Relaxed structures: Pm-3m KMgH3(110) on I-42d AgAlSe2(101)

5 cells of KMgH3(110) on 3 of AgAlSe2(101), with [1-1-1] along [11-1]; the film is strained by +4.2% and −4.4% in the plane and −0.3% along its normal. The learned potential PET-MAD placed the film on the substrate, for up to three pairs of terminations. DFT then relaxed up to 6 Å on each side of the interface, with the rest of the substrate held and the rest of the film rigid, and the same atoms of each slab alone.

The interface (24 Ag, 24 Al, 105 H, 35 K, 35 Mg and 48 Se atoms), relaxed in r2SCAN+rVV10:
271
Lattice="-2.9881 6.2045 0 -14.9403 -6.2045 0 0 0 53.76" pbc="T T F"
Se -16.347 0.529 6.849
Se -10.371 0.529 6.849
Se -4.395 0.529 6.849
Se -13.283 -1.838 7.673
Se -7.307 -1.838 7.673
Se -4.319 4.367 7.673
Al -12.325 -3.951 7.957
Al -9.337 2.254 7.957
Al -3.361 2.254 7.957
Al -11.924 -0.061 8.509
Al -5.948 -0.061 8.509
Al -2.96 6.144 8.509
Se -13.302 1.885 9.096
Se -7.326 1.885 9.096
Se -1.349 1.885 9.096
Ag -14.767 -2.226 9.802
Ag -8.791 -2.226 9.802
Ag -5.803 3.979 9.802
Se -16.661 -0.514 10.528
Se -10.685 -0.514 10.528
Se -4.709 -0.514 10.528
Ag -11.941 -4.8 11.115
Ag -8.952 1.404 11.115
Ag -2.976 1.404 11.115
Se -13.446 -2.797 12.019
Se -7.47 -2.797 12.019
Se -4.482 3.408 12.019
Al -11.952 -0.991 12.483
Al -5.976 -0.991 12.483
Al -2.988 5.214 12.483
Se -13.228 0.92 13.137
Se -7.252 0.92 13.137
Se -1.276 0.92 13.137
Al -14.94 -3.373 13.792
Al -8.964 -3.373 13.792
Al -5.976 2.831 13.792
Se -16.434 -1.567 14.256
Se -10.458 -1.567 14.256
Se -4.482 -1.567 14.256
Ag -14.94 0.448 15.101
Ag -8.964 0.448 15.101
Ag -2.988 0.448 15.101
Se -13.664 -3.845 15.756
Se -10.676 2.359 15.756
Se -4.7 2.359 15.756
Ag -11.952 -1.934 16.411
Ag -5.976 -1.934 16.411
Ag -2.988 4.27 16.411
Se -13.446 0.081 17.256
Se -7.47 0.082 17.256
Se -1.494 0.081 17.256
Al -14.94 -4.317 17.72
Al -11.952 1.887 17.72
Al -5.976 1.887 17.72
Se -16.216 -2.406 18.375
Se -10.24 -2.406 18.375
Se -7.252 3.798 18.375
Al -14.94 -0.495 19.029
Al -8.964 -0.495 19.029
Al -2.988 -0.495 19.029
Se -13.446 -4.894 19.493
Se -10.458 1.311 19.493
Se -4.482 1.311 19.493
Ag -11.952 -2.878 20.339
Ag -8.964 3.326 20.339
Ag -2.988 3.326 20.339
Se -13.664 -0.967 20.993
Se -7.688 -0.967 20.993
Se -4.7 5.237 20.993
Ag -14.881 -5.327 21.663
Ag -11.795 0.783 21.686
Ag -5.826 0.842 21.744
Se -10.412 -3.386 22.395
Se -7.363 2.91 22.449
Se -1.494 2.868 22.471
Al -8.898 -1.619 22.929
Al -15.041 -1.458 22.884
Al -5.919 4.744 23.007
Se -10.094 0.314 23.659
Se -16.285 0.437 23.711
Se -4.259 0.394 23.824
Al -11.948 -3.819 24.2
Al -8.786 2.254 24.25
Al -2.907 2.353 24.345
Se -13.351 -1.902 24.47
Ag -12.548 0.679 24.491
Se -7.355 -2.169 24.657
Se -4.277 4.309 24.687
Ag -5.846 -0.216 25.905
Ag -14.648 -6.05 25.99
Se -10.85 -4.157 26.249
Se -7.849 1.641 26.296
Ag -5.619 2.813 26.334
Se -1.78 1.906 26.383
Ag -14.583 -2.929 26.575
Ag -8.438 -2.959 26.924
K -10.936 -0.836 26.888
H -13.222 -2.262 27.54
H -5.852 -0.838 27.591
H -17.287 0.001 27.723
H -10.927 1.64 27.7
H -4.501 2.823 27.713
H -8.469 -1.717 28.263
K -4.029 0.426 28.748
Mg -7.315 -0.145 28.757
K -2.373 3.908 28.826
K -12.528 -4.745 28.872
Mg -0.751 0.781 28.921
K -8.952 2.9 28.932
H -13.063 0.054 29.046
H -4.763 5.26 28.975
Mg -13.905 -1.736 29.149
Mg -12.218 1.716 29.053
Mg -5.587 3.361 29.108
H -14.919 -3.615 29.167
H -6.513 1.587 29.153
H -10.444 -3.559 30.157
H -15.252 -1.009 30.194
H -8.635 0.36 30.151
H -2.078 1.472 30.223
H -6.894 4.099 30.195
H -6.305 -0.982 30.27
H -14.599 -6.033 30.372
H -4.416 2.804 30.429
H -12.848 -2.394 30.451
H -11.034 1.636 30.461
K -8.319 -2.193 31.623
Mg -9.799 0.836 31.641
H -12.448 -4.793 31.698
Mg -11.543 -2.882 31.678
Mg -5.043 -1.575 31.675
H -10.688 -1.03 31.722
Mg -16.367 -0.423 31.703
H -4.131 0.26 31.682
K -6.537 1.474 31.741
Mg -3.211 2.094 31.709
H -8.893 2.769 31.686
H -2.296 3.932 31.718
K -4.713 5.223 31.731
K -14.874 -3.572 31.765
K -13.056 0.186 31.79
H -14.555 -5.993 33.122
H -10.355 -3.522 33.054
H -12.751 -2.28 33.123
H -15.145 -1.042 33.071
H -6.201 -0.984 33.099
H -8.578 0.229 33.055
H -10.964 1.443 33.121
H -2.01 1.448 33.086
H -4.392 2.706 33.127
H -6.788 3.971 33.061
K -12.474 -4.739 34.496
H -14.864 -3.498 34.496
H -8.291 -2.257 34.496
Mg -13.968 -1.637 34.496
K -10.681 -1.016 34.496
Mg -7.394 -0.396 34.496
H -13.072 0.225 34.496
K -4.107 0.224 34.496
Mg -0.821 0.845 34.496
H -6.498 1.465 34.496
Mg -12.175 2.086 34.496
K -8.888 2.706 34.496
Mg -5.601 3.327 34.496
K -2.315 3.947 34.496
H -4.705 5.188 34.496
H -14.566 -5.98 35.897
H -10.382 -3.498 35.897
H -12.773 -2.257 35.897
H -15.163 -1.016 35.897
H -6.199 -1.016 35.897
H -8.589 0.225 35.897
H -10.98 1.465 35.897
H -2.016 1.465 35.897
H -4.406 2.706 35.897
H -6.797 3.947 35.897
H -12.474 -4.739 37.297
K -14.864 -3.498 37.297
Mg -11.578 -2.878 37.297
K -8.291 -2.257 37.297
Mg -5.004 -1.637 37.297
H -10.681 -1.016 37.297
Mg -16.358 -0.396 37.297
K -13.072 0.225 37.297
H -4.107 0.224 37.297
Mg -9.785 0.845 37.297
K -6.498 1.465 37.297
Mg -3.211 2.086 37.297
H -8.888 2.706 37.297
H -2.315 3.947 37.297
K -4.705 5.188 37.297
H -14.566 -5.98 38.697
H -10.382 -3.498 38.697
H -12.773 -2.257 38.697
H -15.163 -1.016 38.697
H -6.199 -1.016 38.697
H -8.589 0.225 38.697
H -10.98 1.465 38.697
H -2.016 1.465 38.697
H -4.406 2.706 38.697
H -6.797 3.947 38.697
K -12.474 -4.739 40.097
H -14.864 -3.498 40.097
H -8.291 -2.257 40.097
Mg -13.968 -1.637 40.097
K -10.681 -1.016 40.097
Mg -7.394 -0.396 40.097
H -13.072 0.225 40.097
K -4.107 0.224 40.097
Mg -0.821 0.845 40.097
H -6.498 1.465 40.097
Mg -12.175 2.086 40.097
K -8.888 2.706 40.097
Mg -5.601 3.327 40.097
K -2.315 3.947 40.097
H -4.705 5.188 40.097
H -14.566 -5.98 41.497
H -10.382 -3.498 41.497
H -12.773 -2.257 41.497
H -15.163 -1.016 41.497
H -6.199 -1.016 41.497
H -8.589 0.225 41.497
H -10.98 1.465 41.497
H -2.016 1.465 41.497
H -4.406 2.706 41.497
H -6.797 3.947 41.497
H -12.473 -4.733 42.898
K -14.881 -3.485 42.862
Mg -11.59 -2.864 42.912
K -8.307 -2.244 42.862
Mg -5.016 -1.624 42.912
H -10.68 -1.011 42.898
Mg -16.371 -0.383 42.912
K -13.088 0.237 42.862
H -4.107 0.23 42.898
Mg -9.797 0.858 42.912
K -6.514 1.478 42.862
Mg -3.224 2.099 42.912
H -8.887 2.712 42.898
H -2.314 3.953 42.898
K -4.721 5.201 42.862
H -14.645 -5.924 44.136
H -12.852 -2.202 44.136
H -6.279 -0.961 44.136
H -11.06 1.521 44.136
H -4.486 2.762 44.136
H -10.509 -3.435 44.435
H -15.29 -0.953 44.435
H -8.716 0.288 44.435
H -2.143 1.528 44.435
H -6.923 4.01 44.435
H -14.997 -3.419 45.556
H -8.424 -2.178 45.556
Mg -13.91 -1.658 45.552
Mg -7.337 -0.417 45.552
H -13.204 0.304 45.556
Mg -0.763 0.823 45.552
H -6.631 1.544 45.556
Mg -12.117 2.064 45.552
Mg -5.544 3.305 45.552
H -4.838 5.267 45.556
K -12.572 -4.644 45.955
K -10.779 -0.921 45.955
K -4.205 0.32 45.955
K -8.986 2.802 45.955
K -2.412 4.043 45.955
H -14.666 -5.899 46.944
H -12.873 -2.176 46.944
H -6.299 -0.935 46.944
H -11.08 1.547 46.944
H -4.506 2.788 46.944

The strained slab of Pm-3m KMgH3(110) alone (105 H, 35 K and 35 Mg atoms), relaxed in r2SCAN+rVV10:
175
Lattice="-2.9881 6.2045 0 -14.9403 -6.2045 0 0 0 33.6" pbc="T T F"
H -14.658 -5.909 7.168
H -12.862 -2.187 7.168
H -6.289 -0.946 7.168
H -11.073 1.537 7.166
H -4.501 2.785 7.165
K -12.575 -4.65 8.127
K -10.781 -0.926 8.128
K -4.207 0.318 8.109
K -8.989 2.792 8.121
K -2.416 4.038 8.136
H -14.997 -3.424 8.519
H -8.423 -2.185 8.519
Mg -13.91 -1.662 8.547
Mg -7.336 -0.423 8.55
H -13.206 0.298 8.518
Mg -0.764 0.82 8.549
H -6.629 1.538 8.519
Mg -12.118 2.06 8.548
Mg -5.546 3.304 8.55
H -4.84 5.265 8.521
H -10.536 -3.418 9.614
H -15.316 -0.936 9.616
H -8.743 0.306 9.612
H -2.17 1.55 9.612
H -6.954 4.029 9.611
H -14.668 -5.912 9.98
H -12.874 -2.188 9.98
H -6.304 -0.948 9.984
H -11.082 1.532 9.979
H -4.509 2.778 9.981
H -12.481 -4.726 11.183
K -14.888 -3.481 11.237
Mg -11.595 -2.861 11.181
K -8.313 -2.243 11.24
Mg -5.021 -1.62 11.18
H -10.687 -1.004 11.182
Mg -16.375 -0.378 11.181
K -13.095 0.239 11.238
H -4.114 0.238 11.183
Mg -9.802 0.861 11.18
K -6.521 1.48 11.239
Mg -3.229 2.102 11.18
H -8.895 2.718 11.183
H -2.321 3.961 11.183
K -4.728 5.204 11.242
H -10.364 -3.502 12.548
H -15.145 -1.02 12.549
H -8.571 0.22 12.548
H -1.997 1.462 12.547
H -6.777 3.944 12.547
H -14.544 -5.984 12.637
H -12.751 -2.26 12.636
H -6.176 -1.02 12.637
H -10.958 1.462 12.636
H -4.384 2.703 12.637
K -12.474 -4.729 13.992
H -14.865 -3.489 13.992
H -8.291 -2.248 13.992
Mg -13.968 -1.627 13.992
K -10.681 -1.007 13.992
Mg -7.394 -0.386 13.992
H -13.072 0.234 13.992
K -4.107 0.234 13.992
Mg -0.821 0.855 13.992
H -6.498 1.475 13.992
Mg -12.175 2.095 13.992
K -8.888 2.716 13.992
Mg -5.601 3.336 13.992
K -2.315 3.957 13.992
H -4.705 5.198 13.992
H -14.566 -5.97 15.392
H -10.382 -3.489 15.392
H -12.773 -2.248 15.392
H -15.163 -1.007 15.392
H -6.199 -1.007 15.392
H -8.59 0.234 15.392
H -10.98 1.475 15.392
H -2.016 1.475 15.392
H -4.406 2.716 15.392
H -6.797 3.957 15.392
H -12.474 -4.729 16.793
K -14.865 -3.489 16.793
Mg -11.578 -2.868 16.793
K -8.291 -2.248 16.793
Mg -5.004 -1.627 16.793
H -10.681 -1.007 16.793
Mg -16.358 -0.386 16.793
K -13.072 0.234 16.793
H -4.107 0.234 16.793
Mg -9.785 0.855 16.793
K -6.498 1.475 16.793
Mg -3.211 2.095 16.793
H -8.888 2.716 16.793
H -2.315 3.957 16.793
K -4.705 5.198 16.793
H -14.566 -5.97 18.193
H -10.382 -3.489 18.193
H -12.773 -2.248 18.193
H -15.163 -1.007 18.193
H -6.199 -1.007 18.193
H -8.59 0.234 18.193
H -10.98 1.475 18.193
H -2.016 1.475 18.193
H -4.406 2.716 18.193
H -6.797 3.957 18.193
K -12.474 -4.729 19.593
H -14.865 -3.489 19.593
H -8.291 -2.248 19.593
Mg -13.968 -1.627 19.593
K -10.681 -1.007 19.593
Mg -7.394 -0.386 19.593
H -13.072 0.234 19.593
K -4.107 0.234 19.593
Mg -0.821 0.855 19.593
H -6.498 1.475 19.593
Mg -12.175 2.095 19.593
K -8.888 2.716 19.593
Mg -5.601 3.336 19.593
K -2.315 3.957 19.593
H -4.705 5.198 19.593
H -14.566 -5.97 20.993
H -10.382 -3.489 20.993
H -12.773 -2.248 20.993
H -15.163 -1.007 20.993
H -6.199 -1.007 20.993
H -8.59 0.234 20.993
H -10.98 1.475 20.993
H -2.016 1.475 20.993
H -4.406 2.716 20.993
H -6.797 3.957 20.993
H -12.473 -4.724 22.394
K -14.881 -3.476 22.358
Mg -11.59 -2.855 22.408
K -8.307 -2.235 22.358
Mg -5.017 -1.614 22.408
H -10.68 -1.001 22.394
Mg -16.371 -0.373 22.408
K -13.088 0.247 22.358
H -4.107 0.24 22.394
Mg -9.797 0.868 22.408
K -6.514 1.488 22.358
Mg -3.224 2.109 22.408
H -8.888 2.722 22.394
H -2.314 3.963 22.394
K -4.721 5.211 22.358
H -14.645 -5.915 23.632
H -12.852 -2.192 23.632
H -6.279 -0.951 23.632
H -11.06 1.531 23.632
H -4.486 2.772 23.632
H -10.509 -3.426 23.931
H -15.29 -0.944 23.931
H -8.716 0.297 23.931
H -2.143 1.538 23.931
H -6.924 4.02 23.931
Mg -13.91 -1.649 25.048
Mg -7.337 -0.408 25.048
Mg -0.763 0.833 25.048
Mg -12.117 2.074 25.048
Mg -5.544 3.315 25.048
H -14.997 -3.409 25.052
H -8.424 -2.169 25.052
H -13.204 0.313 25.052
H -6.631 1.554 25.052
H -4.838 5.277 25.052
K -12.572 -4.634 25.45
K -10.779 -0.912 25.45
K -4.205 0.329 25.45
K -8.986 2.811 25.45
K -2.412 4.052 25.45
H -14.666 -5.889 26.44
H -12.873 -2.166 26.44
H -6.299 -0.925 26.44
H -11.08 1.556 26.44
H -4.506 2.797 26.44

The interface (24 Ag, 24 Al, 105 H, 35 K, 35 Mg and 48 Se atoms), relaxed in r2SCAN+rVV10:
271
Lattice="-2.9881 6.2045 0 -14.9403 -6.2045 0 0 0 53.76" pbc="T T F"
Se -11.072 -3.287 6.91
Se -8.084 2.917 6.91
Se -2.108 2.917 6.91
Ag -15.181 -4.767 7.506
Ag -12.193 1.438 7.506
Ag -6.217 1.438 7.506
Ag -15.274 -2.007 8.284
Ag -9.298 -2.007 8.284
Ag -6.31 4.197 8.284
Se -16.297 0.427 8.771
Se -10.321 0.427 8.771
Se -4.345 0.427 8.771
Al -11.871 -3.825 9.055
Al -8.883 2.38 9.055
Al -2.907 2.38 9.055
Se -13.204 -1.959 9.834
Se -7.228 -1.959 9.834
Se -4.24 4.245 9.834
Al -11.952 -0.018 10.478
Al -5.976 -0.018 10.478
Al -2.987 6.187 10.478
Se -13.454 1.778 10.933
Se -7.478 1.777 10.933
Se -1.502 1.778 10.933
Ag -14.94 -2.43 11.779
Ag -8.964 -2.43 11.779
Ag -5.976 3.775 11.779
Se -16.652 -0.519 12.433
Se -10.676 -0.519 12.433
Se -4.7 -0.519 12.433
Ag -11.952 -4.812 13.088
Ag -8.964 1.392 13.088
Ag -2.988 1.392 13.088
Se -13.446 -2.797 13.934
Se -7.47 -2.797 13.934
Se -4.482 3.408 13.934
Al -11.952 -0.991 14.397
Al -5.976 -0.991 14.397
Al -2.988 5.214 14.397
Se -13.228 0.92 15.052
Se -7.252 0.92 15.052
Se -1.276 0.92 15.052
Al -14.94 -3.373 15.707
Al -8.964 -3.373 15.707
Al -5.976 2.831 15.707
Se -16.434 -1.567 16.171
Se -10.458 -1.567 16.171
Se -4.482 -1.567 16.171
Ag -14.94 0.448 17.016
Ag -8.964 0.448 17.016
Ag -2.988 0.448 17.016
Se -13.664 -3.845 17.671
Se -10.676 2.359 17.671
Se -4.7 2.359 17.671
Ag -11.952 -1.934 18.326
Ag -5.976 -1.934 18.326
Ag -2.988 4.27 18.326
Se -13.446 0.081 19.171
Se -7.47 0.082 19.171
Se -1.494 0.081 19.171
Al -14.94 -4.317 19.635
Al -11.952 1.887 19.635
Al -5.976 1.887 19.635
Se -16.216 -2.406 20.29
Se -10.24 -2.406 20.29
Se -7.252 3.798 20.29
Al -14.94 -0.495 20.944
Al -8.964 -0.495 20.944
Al -2.988 -0.495 20.944
Se -13.446 -4.894 21.408
Se -10.458 1.311 21.408
Se -4.482 1.311 21.408
Ag -9.021 3.377 22.228
Ag -11.925 -2.896 22.266
Ag -3.015 3.351 22.29
Se -13.65 -1.004 22.913
Se -7.761 -0.961 22.944
Se -4.736 5.271 22.909
Ag -5.916 0.806 23.543
Ag -14.747 -5.475 23.62
Ag -11.824 0.812 23.597
Se -7.321 3.003 24.231
Se -1.497 2.685 24.345
Se -10.357 -3.325 24.383
Al -14.966 -1.717 24.783
Al -9.041 -1.374 24.927
Al -3.098 -1.235 24.872
Se -16.2 0.122 25.646
Se -10.243 0.545 25.691
Se -4.448 0.581 25.653
Al -11.952 -4.109 25.939
Al -8.879 2.509 25.899
Al -2.9 2.525 26.3
Se -13.456 -2.395 26.536
Se -7.327 -1.932 26.506
Se -4.352 4.473 26.466
H -8.061 2.569 27.384
H -1.833 3.507 27.357
H -11.334 -4.355 27.477
H -2.751 1.396 27.551
H -9.529 -1.023 28.069
K -9.376 -3.339 28.652
K -7.617 0.397 28.652
Mg -2.678 4.54 28.737
K -14.288 -0.615 28.828
Mg -4.208 1.028 28.814
K -0.82 1.689 28.78
H -13.5 -5.535 28.869
Mg -12.636 -3.738 28.937
H -5.187 -0.813 28.852
Mg -9.188 3.488 28.865
H -10.026 1.689 28.985
K -5.977 4.076 28.96
H -11.785 -2.027 29.13
Mg -10.764 -0.304 29.052
H -3.617 2.895 29.137
H -16.285 -2.023 30.128
H -12.19 0.491 30.067
H -5.612 1.621 30.067
H -3.751 5.439 30.079
H -13.92 -3.192 30.218
H -7.38 -1.98 30.171
H -3.105 0.384 30.194
H -7.94 2.924 30.224
H -11.484 -4.475 30.269
H -9.861 -0.669 30.637
H -9.387 -3.288 31.644
Mg -15.091 -2.627 31.601
H -14.201 -0.773 31.619
K -5.23 -0.811 31.6
Mg -1.915 -0.182 31.591
H -7.596 0.447 31.649
K -16.575 0.457 31.57
Mg -13.272 1.092 31.608
H -1.036 1.684 31.584
Mg -6.735 2.249 31.61
H -5.808 4.138 31.613
K -11.803 -2.047 31.72
Mg -8.528 -1.411 31.657
K -9.999 1.706 31.668
K -3.427 2.907 31.662
H -11.486 -4.521 33.035
H -13.902 -3.278 33.021
H -16.293 -2.04 33
H -7.28 -2.043 33.005
H -12.073 0.428 32.991
H -3.116 0.44 33.007
H -5.494 1.671 32.989
H -7.893 2.918 33.026
H -3.711 5.4 32.987
H -9.644 -0.833 33.147
Mg -12.686 -3.902 34.423
K -9.399 -3.282 34.423
H -11.79 -2.041 34.423
K -14.18 -0.8 34.423
H -5.216 -0.8 34.423
Mg -10.893 -0.179 34.423
H -16.57 0.441 34.423
K -7.606 0.441 34.423
Mg -4.319 1.062 34.423
H -9.997 1.682 34.423
K -1.033 1.682 34.423
H -3.423 2.923 34.423
Mg -9.1 3.543 34.423
K -5.814 4.164 34.423
Mg -2.527 4.784 34.423
H -11.491 -4.522 35.823
H -13.881 -3.282 35.823
H -16.272 -2.041 35.823
H -7.308 -2.041 35.823
H -9.698 -0.8 35.823
H -12.088 0.441 35.823
H -3.124 0.441 35.823
H -5.515 1.682 35.823
H -7.905 2.923 35.823
H -3.722 5.405 35.823
H -9.399 -3.282 37.224
Mg -15.077 -2.661 37.224
K -11.79 -2.041 37.224
Mg -8.503 -1.42 37.224
H -14.18 -0.8 37.224
K -5.216 -0.8 37.224
Mg -1.929 -0.179 37.224
K -16.57 0.441 37.224
H -7.606 0.441 37.224
Mg -13.284 1.062 37.224
K -9.997 1.682 37.224
H -1.033 1.682 37.224
Mg -6.71 2.303 37.224
K -3.423 2.923 37.224
H -5.814 4.164 37.224
H -11.491 -4.522 38.624
H -13.881 -3.282 38.624
H -16.272 -2.041 38.624
H -7.308 -2.041 38.624
H -9.698 -0.8 38.624
H -12.088 0.441 38.624
H -3.124 0.441 38.624
H -5.515 1.682 38.624
H -7.905 2.923 38.624
H -3.722 5.405 38.624
Mg -12.686 -3.902 40.024
K -9.399 -3.282 40.024
H -11.79 -2.041 40.024
K -14.18 -0.8 40.024
H -5.216 -0.8 40.024
Mg -10.893 -0.179 40.024
H -16.57 0.441 40.024
K -7.606 0.441 40.024
Mg -4.319 1.062 40.024
H -9.997 1.682 40.024
K -1.033 1.682 40.024
H -3.423 2.923 40.024
Mg -9.1 3.543 40.024
K -5.814 4.164 40.024
Mg -2.527 4.784 40.024
H -11.491 -4.522 41.424
H -13.881 -3.282 41.424
H -16.272 -2.041 41.424
H -7.308 -2.041 41.424
H -9.698 -0.8 41.424
H -12.088 0.441 41.424
H -3.124 0.441 41.424
H -5.515 1.682 41.424
H -7.905 2.923 41.424
H -3.722 5.405 41.424
H -9.398 -3.276 42.825
Mg -15.089 -2.648 42.839
K -11.806 -2.028 42.789
Mg -8.515 -1.407 42.839
H -14.179 -0.794 42.825
K -5.232 -0.787 42.789
Mg -1.942 -0.166 42.839
H -7.606 0.447 42.825
K -16.587 0.454 42.789
Mg -13.296 1.075 42.839
K -10.013 1.695 42.789
H -1.032 1.688 42.825
Mg -6.723 2.316 42.839
K -3.439 2.936 42.789
H -5.813 4.17 42.825
H -11.57 -4.467 44.063
H -16.351 -1.985 44.063
H -9.778 -0.744 44.063
H -3.204 0.497 44.063
H -7.985 2.979 44.063
H -14.008 -3.219 44.362
H -7.434 -1.978 44.362
H -12.215 0.504 44.362
H -5.642 1.745 44.362
H -3.849 5.468 44.362
H -13.715 -5.684 45.483
Mg -12.628 -3.924 45.479
H -11.922 -1.962 45.483
H -5.349 -0.721 45.483
Mg -10.835 -0.201 45.479
Mg -4.262 1.04 45.479
H -10.13 1.761 45.483
H -3.556 3.002 45.483
Mg -9.043 3.522 45.479
Mg -2.469 4.763 45.479
K -9.497 -3.186 45.881
K -14.278 -0.705 45.881
K -7.704 0.536 45.881
K -1.13 1.777 45.881
K -5.911 4.259 45.881
H -11.591 -4.441 46.871
H -16.372 -1.959 46.871
H -9.798 -0.719 46.871
H -3.224 0.522 46.871
H -8.005 3.004 46.871
